Relaxed structures from a DFT study of these cases:
- the open step along [11-2] on the (111) surface of NiSi2; fluorite structure, unreconstructed, terrace ending in a whole Si-Ni-Si layer, one layer high, from the vicinal (021) surface with terraces 3.8 Å wide
- the (021) surface of NiSi2; fluorite structure, unreconstructed, terrace ending in a whole Si-Ni-Si layer, vicinal to (111)

They can include metastable forms, forms that only their symmetry keeps from distorting, and reference structures, such as a clean host or a free molecule. Many lattices were held, and may come from another functional.

A slab (11 Ni and 24 Si atoms), relaxed in PBEsol:
35
Lattice="6.6035 0 0 -2.2012 4.9219 0 0 0 25.3" pbc="T T F"
Si 4.508 0.438 6.111
Si 3.332 3.068 6.111
Ni -1.049 2.484 6.7
Si 1.229 1.972 7.051
Si 0.088 4.523 7.051
Ni 2.258 3.963 8.029
Si 5.574 1.01 8.431
Si 4.469 3.481 8.431
Ni 1.18 0.528 9.032
Si 3.337 0.031 9.677
Si 2.248 2.467 9.677
Ni 4.468 1.998 10.271
Si 0.05 1.487 10.832
Si -1.059 3.967 10.832
Ni 1.119 3.453 11.49
Si 4.417 0.502 12.038
Si 3.319 2.958 12.038
Ni 0 0 12.65
Si 1.084 1.964 13.262
Si -0.015 4.42 13.262
Ni 3.284 1.468 13.81
Si 5.462 0.955 14.468
Si 4.353 3.434 14.468
Ni -0.065 2.924 15.029
Si 2.154 2.455 15.623
Si 1.065 4.891 15.623
Ni 3.223 4.394 16.268
Si -0.066 1.441 16.869
Si -1.171 3.912 16.869
Ni 2.144 0.959 17.271
Si 4.314 0.399 18.249
Si 3.173 2.95 18.249
Ni 5.451 2.438 18.6
Si 1.07 1.854 19.189
Si -0.106 4.484 19.189

A slab (8 Ni and 18 Si atoms), relaxed in PBEsol:
26
Lattice="6.6035 0 0 -2.2012 4.9219 0 0 0 21.6" pbc="T T F"
Si 3.834 0.336 6.063
Si 2.806 2.633 6.063
Ni 3.859 4.679 6.637
Si 0.599 1.794 7.013
Si -0.465 4.173 7.013
Ni 2.766 1.237 7.98
Si 4.978 0.759 8.377
Si 3.884 3.205 8.377
Ni -0.518 2.721 8.979
Si 1.643 2.233 9.629
Si 0.559 4.658 9.629
Ni 2.779 4.196 10.188
Si -0.555 1.242 10.8
Si -1.646 3.68 10.8
Ni 1.624 0.726 11.412
Si 3.844 0.264 11.971
Si 2.759 2.689 11.971
Ni 4.92 2.2 12.621
Si 0.518 1.717 13.223
Si -0.576 4.163 13.223
Ni 1.636 3.685 13.62
Si 4.867 0.749 14.587
Si 3.803 3.128 14.587
Ni 0.543 0.243 14.963
Si 1.596 2.289 15.537
Si 0.569 4.586 15.537

A slab (12 Ni and 22 Si atoms), relaxed in PBEsol:
34
Lattice="6.6035 0 0 -2.2012 4.9219 0 0 0 25.3" pbc="T T F"
Ni 4.191 1.874 6.258
Si -0.349 1.165 6.698
Si -1.565 3.885 6.698
Ni 0.602 3.222 7.321
Si 3.965 0.249 7.763
Si 2.829 2.79 7.763
Ni 3.924 4.708 8.638
Si 0.621 1.755 9.046
Si -0.479 4.215 9.046
Ni 2.822 1.262 9.631
Si 4.984 0.777 10.278
Si 3.902 3.197 10.278
Ni -0.494 2.732 10.884
Si 1.694 2.217 11.433
Si 0.581 4.706 11.433
Ni 2.756 4.186 12.068
Si -0.548 1.225 12.65
Si -1.653 3.697 12.65
Ni 1.647 0.736 13.232
Si 3.822 0.216 13.867
Si 2.709 2.705 13.867
Ni 4.896 2.19 14.416
Si 0.5 1.725 15.022
Si -0.582 4.145 15.022
Ni 1.581 3.66 15.669
Si 4.881 0.707 16.254
Si 3.781 3.167 16.254
Ni 0.478 0.214 16.662
Si 1.573 2.132 17.537
Si 0.437 4.673 17.537
Ni 3.8 1.7 17.979
Si 5.967 1.037 18.602
Si 4.751 3.756 18.602
Ni 0.212 3.048 19.042

A slab (9 Ni and 16 Si atoms), relaxed in PBEsol:
25
Lattice="6.6035 0 0 -2.2012 4.9219 0 0 0 21.6" pbc="T T F"
Ni 2.469 4.057 6.183
Si 5.522 1.141 6.651
Si 4.532 3.355 6.651
Ni 1.087 0.486 7.267
Si 3.321 0.053 7.705
Si 2.254 2.44 7.705
Ni 4.407 1.971 8.575
Si 0.005 1.489 8.997
Si -1.088 3.933 8.997
Ni 1.122 3.455 9.556
Si 4.4 0.471 10.239
Si 3.284 2.966 10.239
Ni 0 0 10.8
Si 1.118 1.956 11.361
Si 0.002 4.451 11.361
Ni 3.28 1.467 12.044
Si 5.49 0.989 12.603
Si 4.397 3.433 12.603
Ni -0.004 2.951 13.025
Si 2.148 2.482 13.895
Si 1.081 4.868 13.895
Ni 3.315 4.436 14.333
Si -0.13 1.567 14.949
Si -1.119 3.781 14.949
Ni 1.933 0.864 15.417

A slab (12 Ni and 24 Si atoms), relaxed in PBEsol:
36
Lattice="6.6035 0 0 -2.2012 4.9219 0 0 0 26.5" pbc="T T F"
Si 1.876 1.918 6.276
Ni 4.065 1.794 6.817
Si -0.365 1.13 7.132
Si -1.525 3.796 7.241
Ni 0.663 3.149 7.883
Si 3.93 0.209 8.371
Si 2.873 2.77 8.444
Ni 3.936 4.697 9.162
Si 0.604 1.736 9.65
Si -0.459 4.183 9.599
Ni 2.812 1.229 10.25
Si 4.997 0.755 10.846
Si 3.897 3.195 10.862
Ni -0.512 2.726 11.473
Si 1.681 2.207 12.032
Si 0.572 4.689 12.045
Ni 2.755 4.177 12.651
Si 6.051 1.221 13.248
Si -1.649 3.701 13.252
Ni 1.647 0.745 13.849
Si 3.83 0.233 14.455
Si 2.721 2.715 14.468
Ni 4.914 2.196 15.027
Si 0.505 1.727 15.638
Si -0.594 4.167 15.654
Ni 1.59 3.693 16.25
Si 4.861 0.739 16.901
Si 3.798 3.186 16.85
Ni 0.466 0.225 17.338
Si 1.529 2.152 18.056
Si 0.472 4.713 18.129
Ni 3.74 1.773 18.617
Si 5.927 1.126 19.259
Si 4.768 3.792 19.368
Ni 0.337 3.128 19.683
Si 2.526 3.004 20.224

A slab (8 Ni and 16 Si atoms), relaxed in PBEsol:
24
Lattice="6.6035 0 0 -2.2012 4.9219 0 0 0 21.6" pbc="T T F"
Si 1.829 4.806 6.251
Ni 4.011 4.725 6.779
Si -0.422 4.069 7.091
Si 0.63 1.803 7.209
Ni 2.822 1.158 7.826
Si 3.876 3.144 8.343
Si 5.029 0.799 8.408
Ni -0.509 2.725 9.105
Si 1.696 2.202 9.559
Si 0.554 4.679 9.614
Ni 2.76 4.168 10.189
Si 6.062 1.206 10.816
Si -1.659 3.716 10.784
Ni 1.642 0.754 11.411
Si 3.848 0.243 11.986
Si 2.706 2.72 12.041
Ni 4.911 2.197 12.495
Si -0.627 4.123 13.192
Si 0.526 1.778 13.257
Ni 1.581 3.764 13.774
Si 3.772 3.119 14.391
Si 4.824 0.853 14.509
Ni 0.392 0.197 14.821
Si 2.573 0.115 15.349
